Relaxed structures from a DFT study of Os on Cu's site at the top of the slip by 1/2[1-10] on (110) in Cu (Fm-3m)

They can include metastable forms and reference structures, such as a clean host or a free molecule. Learned potentials proposed many of the starting structures, and made any amorphous part.

A guest at one site (Cu135Os), relaxed in r2SCAN with the slip held:
136
Lattice="5.0568 -7.1514 0 5.0568 7.1514 0 0 -1.7878 21.5596" pbc="T T T"
Cu 3.792 -5.363 0.714
Cu 6.321 -5.363 0.714
Cu 1.264 -1.788 0.711
Cu 3.792 -1.788 0.711
Cu 6.321 -1.788 0.711
Cu 8.849 -1.788 0.711
Cu 3.793 1.789 0.708
Cu 6.321 1.789 0.708
Cu 5.057 -7.152 1.971
Cu 2.528 -3.576 1.974
Cu 5.057 -3.576 1.972
Cu 7.585 -3.576 1.974
Cu 2.527 0 1.973
Cu 5.057 0 1.972
Cu 7.586 0 1.973
Cu 5.057 3.577 1.97
Cu 3.793 -5.364 3.237
Cu 6.32 -5.364 3.237
Cu 1.264 -1.787 3.236
Cu 3.793 -1.787 3.234
Cu 6.321 -1.787 3.234
Cu 8.85 -1.787 3.236
Cu 3.794 1.787 3.232
Cu 6.32 1.787 3.232
Cu 5.057 -7.151 4.497
Cu 2.528 -3.575 4.493
Cu 5.057 -3.575 4.493
Cu 7.586 -3.575 4.493
Cu 2.528 0 4.494
Cu 5.057 -0.002 4.494
Cu 7.586 0 4.494
Cu 5.057 3.575 4.49
Cu 3.794 -5.366 5.761
Cu 6.32 -5.366 5.761
Cu 1.264 -1.785 5.761
Cu 3.791 -1.789 5.76
Cu 6.323 -1.789 5.76
Cu 8.85 -1.785 5.761
Cu 3.792 1.789 5.756
Cu 6.321 1.789 5.756
Cu 5.057 -7.149 7.024
Cu 2.529 -3.577 7.006
Cu 5.057 -3.579 7.001
Cu 7.584 -3.577 7.006
Cu 2.536 0 7.001
Cu 5.057 -0.001 7.01
Cu 7.578 0 7.001
Cu 5.057 3.579 6.996
Cu 3.786 -5.362 8.321
Cu 6.327 -5.362 8.321
Cu 1.27 -1.788 8.315
Cu 3.797 -1.795 8.31
Cu 6.317 -1.795 8.31
Cu 8.844 -1.788 8.315
Cu 3.797 1.795 8.306
Cu 6.317 1.795 8.306
Cu 2.527 -3.574 9.474
Cu 5.057 -3.568 9.459
Cu 7.587 -3.574 9.474
Cu 2.574 0 9.465
Cu 5.057 0 9.468
Cu 7.54 0 9.465
Cu 5.057 3.57 9.453
Os 5.057 -7.155 9.612
Cu 2.496 -1.787 10.969
Cu 5.057 -1.787 10.968
Cu 7.618 -1.787 10.969
Cu 2.496 1.788 10.966
Cu 5.057 1.79 10.964
Cu 7.617 1.788 10.966
Cu 5.057 -5.241 11.06
Cu 5.057 5.235 11.06
Cu 1.237 -0.001 12.116
Cu 3.782 0.001 12.12
Cu 6.331 0.001 12.12
Cu 8.877 -0.001 12.116
Cu 3.775 -3.525 12.172
Cu 6.338 -3.525 12.172
Cu 3.772 3.525 12.172
Cu 6.342 3.525 12.172
Cu 2.515 -1.772 13.449
Cu 7.598 -1.772 13.449
Cu 2.514 1.771 13.448
Cu 5.057 1.767 13.447
Cu 7.599 1.771 13.448
Cu 5.057 -5.347 13.47
Cu 5.057 -1.765 13.45
Cu 5.057 5.347 13.471
Cu 3.791 -3.567 14.703
Cu 6.322 -3.567 14.703
Cu 1.257 0 14.697
Cu 3.788 0.001 14.692
Cu 6.326 0.001 14.692
Cu 8.857 0 14.697
Cu 3.79 3.566 14.702
Cu 6.323 3.566 14.702
Cu 5.057 -5.362 15.971
Cu 2.525 -1.786 15.963
Cu 5.057 -1.782 15.964
Cu 7.588 -1.786 15.963
Cu 2.525 1.786 15.963
Cu 5.057 1.783 15.962
Cu 7.589 1.786 15.963
Cu 5.057 5.361 15.969
Cu 3.793 -3.572 17.224
Cu 6.321 -3.572 17.224
Cu 1.266 0 17.227
Cu 3.79 0 17.22
Cu 6.324 0 17.22
Cu 8.848 0 17.227
Cu 3.792 3.573 17.223
Cu 6.321 3.573 17.223
Cu 5.057 -5.364 18.485
Cu 2.527 -1.789 18.486
Cu 5.057 -1.787 18.487
Cu 7.587 -1.789 18.486
Cu 2.527 1.789 18.486
Cu 5.057 1.787 18.483
Cu 7.586 1.789 18.486
Cu 5.057 5.364 18.484
Cu 3.793 -3.576 19.748
Cu 6.32 -3.576 19.748
Cu 3.792 0 19.744
Cu 6.321 0 19.744
Cu 3.793 3.576 19.748
Cu 6.32 3.576 19.748
Cu 1.263 0 19.75
Cu 8.85 0 19.75
Cu 5.057 -5.363 21.01
Cu 2.529 -1.788 21.009
Cu 5.057 -1.788 21.01
Cu 7.585 -1.788 21.009
Cu 2.528 1.788 21.009
Cu 5.057 1.788 21.007
Cu 7.585 1.788 21.009
Cu 5.057 5.364 21.008

A guest at one site (Cu135Os), relaxed in r2SCAN with the slip held:
136
Lattice="5.0568 -7.1514 0 5.0568 7.1514 0 0 -1.7878 21.5596" pbc="T T T"
Cu 3.794 -5.363 0.713
Cu 6.321 -5.364 0.707
Cu 1.264 -1.788 0.709
Cu 3.792 -1.788 0.711
Cu 6.321 -1.787 0.71
Cu 8.85 -1.788 0.711
Cu 3.791 1.788 0.713
Cu 6.321 1.788 0.712
Cu 5.057 -7.151 1.973
Cu 2.528 -3.578 1.973
Cu 5.057 -3.576 1.974
Cu 7.584 -3.576 1.974
Cu 2.528 0 1.973
Cu 5.057 0.002 1.974
Cu 7.585 0.002 1.974
Cu 5.058 3.573 1.973
Cu 3.795 -5.364 3.241
Cu 6.321 -5.364 3.234
Cu 1.264 -1.788 3.235
Cu 3.792 -1.787 3.232
Cu 6.321 -1.787 3.237
Cu 8.85 -1.787 3.232
Cu 3.79 1.788 3.241
Cu 6.321 1.786 3.24
Cu 5.058 -7.15 4.497
Cu 2.53 -3.577 4.495
Cu 5.059 -3.577 4.496
Cu 7.583 -3.577 4.496
Cu 2.527 0.002 4.497
Cu 5.055 0 4.497
Cu 7.587 0 4.497
Cu 5.056 3.575 4.495
Cu 3.785 -5.364 5.77
Cu 6.321 -5.362 5.768
Cu 1.264 -1.792 5.759
Cu 3.793 -1.789 5.754
Cu 6.321 -1.783 5.762
Cu 8.849 -1.789 5.754
Cu 3.8 1.788 5.77
Cu 6.321 1.787 5.767
Cu 5.049 -7.157 7.012
Cu 2.527 -3.578 7.009
Cu 5.049 -3.569 7.013
Cu 7.593 -3.569 7.013
Cu 2.536 -0.006 7.012
Cu 5.058 0.002 7.013
Cu 7.584 0.002 7.013
Cu 5.058 3.573 7.009
Cu 1.264 -1.787 8.305
Cu 3.793 -1.788 8.296
Cu 6.321 -1.789 8.31
Cu 8.849 -1.788 8.296
Cu 6.321 1.788 8.321
Cu 3.775 -5.363 8.357
Os 6.321 -5.365 8.367
Cu 3.811 1.788 8.357
Cu 5.023 -7.209 9.51
Cu 2.512 -3.56 9.475
Cu 5.024 -3.52 9.511
Cu 7.618 -3.52 9.511
Cu 2.562 -0.057 9.51
Cu 5.073 -0.014 9.479
Cu 7.569 -0.014 9.479
Cu 5.073 3.591 9.475
Cu 5.076 -5.365 10.943
Cu 2.51 1.786 10.943
Cu 2.538 -1.82 11.014
Cu 5.049 -1.756 11.015
Cu 7.593 -1.756 11.015
Cu 5.048 1.79 10.964
Cu 7.594 1.79 10.964
Cu 5.047 5.332 11.014
Cu 3.805 -3.591 12.144
Cu 6.321 -3.57 12.121
Cu 1.264 -0.008 12.125
Cu 3.782 0.015 12.146
Cu 6.321 0.02 12.15
Cu 8.86 0.015 12.146
Cu 3.78 3.561 12.144
Cu 6.321 3.558 12.147
Cu 5.065 -5.364 13.434
Cu 2.521 1.788 13.434
Cu 5.053 1.789 13.444
Cu 7.589 1.789 13.444
Cu 2.527 -1.789 13.456
Cu 5.059 -1.788 13.457
Cu 7.583 -1.788 13.457
Cu 5.058 5.362 13.456
Cu 3.794 -3.578 14.693
Cu 6.321 -3.579 14.69
Cu 1.264 0.003 14.689
Cu 3.792 0.002 14.693
Cu 6.321 0.005 14.698
Cu 8.85 0.002 14.693
Cu 3.791 3.574 14.693
Cu 6.321 3.572 14.695
Cu 5.055 -5.364 15.957
Cu 2.529 -1.788 15.961
Cu 5.058 -1.787 15.962
Cu 7.584 -1.787 15.962
Cu 2.531 1.788 15.957
Cu 5.055 1.787 15.96
Cu 7.587 1.787 15.96
Cu 5.056 5.363 15.961
Cu 3.793 -3.575 17.221
Cu 6.321 -3.578 17.214
Cu 1.264 0.002 17.214
Cu 3.792 -0.001 17.221
Cu 6.321 -0.001 17.223
Cu 8.85 -0.001 17.221
Cu 3.792 3.577 17.221
Cu 6.321 3.576 17.218
Cu 5.058 -5.363 18.483
Cu 2.528 -1.787 18.483
Cu 5.058 -1.79 18.483
Cu 7.584 -1.79 18.483
Cu 2.527 1.788 18.483
Cu 5.057 1.788 18.481
Cu 7.585 1.788 18.481
Cu 5.057 5.365 18.483
Cu 3.792 -3.576 19.746
Cu 6.321 -3.576 19.745
Cu 1.264 0.001 19.742
Cu 3.793 0 19.746
Cu 6.321 -0.001 19.749
Cu 8.849 0 19.746
Cu 3.793 3.576 19.746
Cu 6.321 3.576 19.744
Cu 5.057 -5.363 21.009
Cu 2.528 -1.788 21.008
Cu 5.056 -1.788 21.008
Cu 7.586 -1.788 21.008
Cu 2.528 1.788 21.009
Cu 5.057 1.788 21.007
Cu 7.585 1.788 21.007
Cu 5.057 5.363 21.008

A guest at one site (Cu135Os), relaxed in r2SCAN with the slip held:
136
Lattice="5.0568 -7.1514 0 5.0568 7.1514 0 0 -1.7878 21.5596" pbc="T T T"
Cu 3.793 -5.362 0.707
Cu 6.321 -5.362 0.707
Cu 1.264 -1.788 0.706
Cu 3.793 -1.785 0.711
Cu 6.321 -1.785 0.711
Cu 8.849 -1.788 0.706
Cu 3.794 1.785 0.708
Cu 6.32 1.785 0.708
Cu 5.057 -7.151 1.955
Cu 2.528 -3.575 1.968
Cu 5.057 -3.574 1.971
Cu 7.586 -3.575 1.968
Cu 2.528 0 1.974
Cu 5.057 -0.002 1.979
Cu 7.586 0 1.974
Cu 5.057 3.574 1.969
Cu 3.793 -5.363 3.228
Cu 6.32 -5.363 3.228
Cu 1.264 -1.787 3.229
Cu 3.791 -1.789 3.24
Cu 6.323 -1.789 3.24
Cu 8.85 -1.787 3.229
Cu 3.792 1.789 3.236
Cu 6.322 1.789 3.236
Cu 5.057 -7.149 4.468
Cu 2.528 -3.576 4.491
Cu 5.057 -3.573 4.495
Cu 7.585 -3.576 4.491
Cu 2.538 0 4.496
Cu 5.057 -0.001 4.506
Cu 7.576 0 4.496
Cu 5.057 3.573 4.492
Cu 3.779 -5.348 5.756
Cu 6.335 -5.348 5.756
Cu 1.278 -1.802 5.755
Cu 3.798 -1.796 5.772
Cu 6.315 -1.796 5.772
Cu 8.836 -1.802 5.755
Cu 3.798 1.795 5.768
Cu 6.315 1.795 5.768
Os 5.057 -7.151 7.03
Cu 2.528 -3.576 7.024
Cu 5.057 -3.586 7.021
Cu 7.585 -3.576 7.024
Cu 2.554 0.001 7.02
Cu 5.057 0 7.017
Cu 7.56 0.001 7.02
Cu 5.057 3.586 7.017
Cu 3.797 -1.796 8.33
Cu 6.317 -1.796 8.33
Cu 3.797 1.797 8.327
Cu 6.317 1.797 8.327
Cu 3.781 -5.361 8.355
Cu 6.333 -5.361 8.355
Cu 1.277 -1.792 8.351
Cu 8.836 -1.792 8.351
Cu 2.528 -3.575 9.499
Cu 5.057 -3.572 9.49
Cu 7.585 -3.575 9.499
Cu 2.559 0 9.496
Cu 5.057 0 9.477
Cu 7.554 0 9.496
Cu 5.057 3.574 9.485
Cu 5.057 -7.155 9.552
Cu 5.057 -5.344 10.992
Cu 2.522 -1.788 10.986
Cu 5.057 -1.783 10.979
Cu 7.592 -1.788 10.986
Cu 2.521 1.789 10.985
Cu 5.057 1.786 10.976
Cu 7.593 1.789 10.985
Cu 5.057 5.341 10.995
Cu 3.794 -3.57 12.144
Cu 6.32 -3.57 12.144
Cu 1.254 0 12.137
Cu 3.789 0.001 12.129
Cu 6.325 0.001 12.129
Cu 8.86 0 12.137
Cu 3.792 3.569 12.144
Cu 6.322 3.569 12.144
Cu 2.527 -1.785 13.445
Cu 5.057 -1.782 13.446
Cu 7.587 -1.785 13.445
Cu 2.526 1.785 13.445
Cu 5.057 1.782 13.443
Cu 7.588 1.785 13.445
Cu 5.057 -5.363 13.454
Cu 5.057 5.363 13.453
Cu 3.793 -3.573 14.692
Cu 6.321 -3.573 14.692
Cu 1.266 0 14.694
Cu 3.791 -0.001 14.687
Cu 6.322 -0.001 14.687
Cu 8.848 0 14.694
Cu 3.792 3.573 14.691
Cu 6.321 3.573 14.691
Cu 5.057 -5.363 15.958
Cu 2.527 -1.789 15.959
Cu 5.057 -1.788 15.959
Cu 7.586 -1.789 15.959
Cu 2.528 1.789 15.959
Cu 5.057 1.787 15.955
Cu 7.586 1.789 15.959
Cu 5.057 5.364 15.955
Cu 3.794 -3.576 17.218
Cu 6.32 -3.576 17.218
Cu 1.263 0.001 17.22
Cu 3.792 0 17.213
Cu 6.322 0 17.213
Cu 8.85 0.001 17.22
Cu 3.794 3.576 17.217
Cu 6.32 3.576 17.217
Cu 5.057 -5.363 18.482
Cu 2.529 -1.788 18.48
Cu 5.057 -1.788 18.483
Cu 7.585 -1.788 18.48
Cu 2.529 1.788 18.481
Cu 5.057 1.787 18.478
Cu 7.584 1.788 18.481
Cu 5.057 5.364 18.476
Cu 3.791 -3.576 19.745
Cu 6.322 -3.576 19.745
Cu 1.264 0.001 19.743
Cu 3.792 0 19.741
Cu 6.322 0 19.741
Cu 8.85 0.001 19.743
Cu 3.793 3.575 19.742
Cu 6.32 3.575 19.742
Cu 5.057 -5.362 21.005
Cu 2.527 -1.787 21.006
Cu 5.057 -1.788 21.007
Cu 7.587 -1.787 21.006
Cu 2.529 1.787 21.006
Cu 5.057 1.786 21.004
Cu 7.585 1.787 21.006
Cu 5.057 5.363 20.998

A guest at one site (Cu135Os), relaxed in r2SCAN with the slip held:
136
Lattice="5.0568 -7.1514 0 5.0568 7.1514 0 0 -1.7878 21.5596" pbc="T T T"
Cu 3.766 -5.363 0.714
Os 6.321 -5.364 0.715
Cu 1.264 -1.787 0.713
Cu 3.793 -1.788 0.715
Cu 6.321 -1.788 0.716
Cu 8.849 -1.788 0.715
Cu 3.819 1.788 0.714
Cu 6.321 1.788 0.714
Cu 5.044 -7.169 1.996
Cu 2.523 -3.57 1.982
Cu 5.044 -3.559 1.996
Cu 7.598 -3.559 1.996
Cu 2.542 -0.017 1.996
Cu 5.062 -0.005 1.984
Cu 7.58 -0.005 1.984
Cu 5.062 3.581 1.982
Cu 6.321 1.788 3.244
Cu 3.785 -5.363 3.253
Cu 6.321 -5.365 3.276
Cu 1.264 -1.792 3.254
Cu 3.793 -1.787 3.258
Cu 6.321 -1.784 3.255
Cu 8.849 -1.787 3.258
Cu 3.8 1.788 3.253
Cu 5.057 -7.153 4.519
Cu 2.53 -3.575 4.51
Cu 5.057 -3.575 4.518
Cu 7.585 -3.575 4.518
Cu 2.528 -0.001 4.519
Cu 5.056 0 4.512
Cu 7.586 0 4.512
Cu 5.055 3.577 4.51
Cu 3.793 -5.364 5.779
Cu 6.321 -5.364 5.793
Cu 1.264 -1.79 5.782
Cu 3.793 -1.788 5.784
Cu 6.321 -1.786 5.783
Cu 8.849 -1.788 5.784
Cu 3.792 1.788 5.779
Cu 6.321 1.789 5.775
Cu 5.057 -7.152 7.027
Cu 2.528 -3.578 7.025
Cu 5.056 -3.575 7.027
Cu 7.585 -3.575 7.027
Cu 2.529 -0.001 7.027
Cu 5.058 0.002 7.026
Cu 7.584 0.002 7.026
Cu 5.057 3.574 7.025
Cu 3.793 -5.364 8.332
Cu 6.321 -5.364 8.341
Cu 1.264 -1.788 8.336
Cu 3.793 -1.787 8.333
Cu 6.321 -1.788 8.335
Cu 8.849 -1.787 8.333
Cu 3.793 1.787 8.332
Cu 6.321 1.788 8.333
Cu 5.056 -7.151 9.488
Cu 2.529 -3.574 9.487
Cu 5.056 -3.576 9.489
Cu 7.586 -3.576 9.489
Cu 2.53 0 9.488
Cu 5.056 -0.001 9.489
Cu 7.586 -0.001 9.489
Cu 5.056 3.577 9.487
Cu 5.059 -5.364 10.978
Cu 2.527 -1.787 10.976
Cu 5.058 -1.789 10.975
Cu 7.584 -1.789 10.975
Cu 2.526 1.788 10.978
Cu 5.056 1.788 10.972
Cu 7.586 1.788 10.972
Cu 5.058 5.364 10.976
Cu 3.792 -3.575 12.129
Cu 6.321 -3.576 12.132
Cu 1.264 0 12.129
Cu 3.793 0 12.129
Cu 6.321 0 12.132
Cu 8.849 0 12.129
Cu 3.793 3.576 12.129
Cu 6.321 3.575 12.128
Cu 5.057 -5.363 13.438
Cu 2.528 -1.788 13.437
Cu 5.056 -1.788 13.438
Cu 7.586 -1.788 13.438
Cu 2.528 1.788 13.438
Cu 5.056 1.788 13.436
Cu 7.586 1.788 13.436
Cu 5.057 5.363 13.437
Cu 3.792 -3.576 14.682
Cu 6.321 -3.575 14.681
Cu 1.264 0 14.677
Cu 3.791 0 14.683
Cu 6.321 0 14.683
Cu 8.851 0 14.683
Cu 3.793 3.575 14.682
Cu 6.321 3.575 14.681
Cu 5.057 -5.363 15.948
Cu 2.529 -1.789 15.948
Cu 2.528 1.789 15.948
Cu 5.058 1.786 15.949
Cu 7.584 1.786 15.949
Cu 5.056 5.363 15.948
Cu 5.057 -1.786 15.95
Cu 7.584 -1.786 15.95
Cu 3.792 -3.575 17.206
Cu 6.321 -3.573 17.209
Cu 1.264 0 17.198
Cu 3.792 0 17.211
Cu 6.321 -0.001 17.215
Cu 8.85 0 17.211
Cu 3.793 3.576 17.206
Cu 6.321 3.574 17.207
Cu 5.057 -5.362 18.467
Cu 2.528 -1.789 18.468
Cu 5.055 -1.788 18.476
Cu 7.587 -1.788 18.476
Cu 2.528 1.789 18.467
Cu 5.056 1.788 18.474
Cu 7.586 1.788 18.474
Cu 5.057 5.363 18.468
Cu 3.793 -3.576 19.732
Cu 6.321 -3.571 19.736
Cu 1.264 0.002 19.714
Cu 3.8 0 19.737
Cu 6.321 -0.001 19.747
Cu 8.842 0 19.737
Cu 3.792 3.575 19.732
Cu 6.321 3.572 19.734
Cu 5.044 -5.346 20.993
Cu 2.541 -1.804 20.993
Cu 5.062 -1.794 21.007
Cu 7.58 -1.794 21.007
Cu 2.541 1.805 20.993
Cu 5.062 1.793 21.005
Cu 7.58 1.793 21.005
Cu 5.044 5.347 20.993

A guest at one site (Cu135Os), relaxed in r2SCAN with the slip held:
136
Lattice="5.0568 -7.1514 0 5.0568 7.1514 0 0 -1.7878 21.5596" pbc="T T T"
Cu 3.78 -5.381 0.731
Cu 6.334 -5.381 0.731
Cu 1.259 -1.782 0.717
Cu 3.78 -1.771 0.731
Cu 6.334 -1.771 0.731
Cu 8.854 -1.782 0.717
Cu 3.797 1.783 0.72
Cu 6.317 1.783 0.72
Cu 5.057 -7.156 1.989
Cu 2.521 -3.575 1.988
Cu 5.057 -3.577 2.012
Cu 7.592 -3.575 1.988
Cu 2.529 0.001 1.993
Cu 5.057 0.004 1.991
Cu 7.585 0.001 1.993
Cu 5.057 3.576 1.979
Cu 1.266 -1.787 3.25
Cu 8.848 -1.787 3.25
Cu 3.793 -5.364 3.258
Cu 6.32 -5.364 3.258
Cu 3.793 -1.788 3.257
Cu 6.32 -1.788 3.257
Cu 3.792 1.788 3.252
Cu 6.322 1.788 3.252
Cu 5.057 -7.153 4.513
Cu 2.53 -3.576 4.511
Cu 5.057 -3.576 4.524
Cu 7.584 -3.576 4.511
Cu 2.529 -0.001 4.515
Cu 5.057 0.002 4.514
Cu 7.585 -0.001 4.515
Cu 5.057 3.577 4.506
Cu 3.793 -5.364 5.781
Cu 6.321 -5.364 5.781
Cu 1.264 -1.79 5.779
Cu 3.792 -1.787 5.781
Cu 6.321 -1.787 5.781
Cu 8.85 -1.79 5.779
Cu 3.794 1.79 5.78
Cu 6.32 1.79 5.78
Cu 5.057 -7.152 7.026
Cu 2.53 -3.576 7.024
Cu 5.057 -3.575 7.031
Cu 7.584 -3.576 7.024
Cu 2.529 0 7.024
Cu 5.057 0 7.026
Cu 7.585 0 7.024
Cu 5.057 3.575 7.023
Cu 3.793 -5.363 8.333
Cu 6.321 -5.363 8.333
Cu 1.265 -1.788 8.332
Cu 3.793 -1.787 8.334
Cu 6.32 -1.787 8.334
Cu 8.849 -1.788 8.332
Cu 3.792 1.787 8.333
Cu 6.322 1.787 8.333
Cu 5.057 -7.152 9.486
Cu 2.528 -3.575 9.487
Cu 5.057 -3.575 9.49
Cu 7.586 -3.575 9.487
Cu 2.529 0 9.486
Cu 5.057 0.001 9.489
Cu 7.585 0 9.486
Cu 5.057 3.575 9.484
Cu 5.057 -5.364 10.97
Cu 2.528 -1.788 10.974
Cu 5.057 -1.787 10.974
Cu 7.586 -1.788 10.974
Cu 2.529 1.788 10.973
Cu 5.057 1.789 10.976
Cu 7.584 1.788 10.973
Cu 5.057 5.363 10.971
Cu 3.793 -3.576 12.127
Cu 6.321 -3.576 12.127
Cu 1.264 -0.001 12.126
Cu 3.792 0 12.128
Cu 6.322 0 12.128
Cu 8.85 -0.001 12.126
Cu 3.792 3.576 12.127
Cu 6.322 3.576 12.127
Cu 5.057 -5.364 13.43
Cu 2.528 -1.788 13.436
Cu 5.057 -1.787 13.435
Cu 7.586 -1.788 13.436
Cu 2.527 1.788 13.436
Cu 5.057 1.788 13.437
Cu 7.587 1.788 13.436
Cu 5.057 5.363 13.434
Cu 3.793 -3.575 14.679
Cu 6.321 -3.575 14.679
Cu 1.264 0 14.679
Cu 3.793 0.002 14.681
Cu 6.321 0.002 14.681
Cu 8.849 0 14.679
Cu 3.794 3.574 14.68
Cu 6.32 3.574 14.68
Cu 5.057 -5.364 15.936
Cu 2.528 -1.787 15.945
Cu 5.057 -1.786 15.947
Cu 7.585 -1.787 15.945
Cu 2.527 1.788 15.949
Cu 7.586 1.788 15.949
Cu 5.057 5.362 15.946
Cu 5.057 1.786 15.954
Cu 3.793 -3.575 17.202
Cu 6.32 -3.575 17.202
Cu 1.264 0 17.203
Cu 3.791 -0.001 17.211
Cu 6.322 -0.001 17.211
Cu 8.85 0 17.203
Cu 3.792 3.576 17.208
Cu 6.322 3.576 17.208
Cu 5.057 -5.362 18.448
Cu 2.528 -1.788 18.467
Cu 5.057 -1.783 18.471
Cu 7.585 -1.788 18.467
Cu 2.535 1.787 18.472
Cu 5.057 1.788 18.481
Cu 7.578 1.787 18.472
Cu 5.057 5.359 18.47
Cu 3.78 -3.558 19.729
Cu 6.334 -3.558 19.729
Cu 1.277 -0.017 19.729
Cu 3.798 -0.006 19.743
Cu 6.316 -0.006 19.743
Cu 8.837 -0.017 19.729
Cu 3.797 3.58 19.74
Cu 6.317 3.58 19.74
Os 5.057 -5.364 21.01
Cu 2.528 -1.788 21.01
Cu 5.057 -1.788 21.011
Cu 7.585 -1.788 21.01
Cu 2.554 1.788 21.01
Cu 5.057 1.788 21.01
Cu 7.56 1.788 21.01
Cu 5.057 5.364 21.008
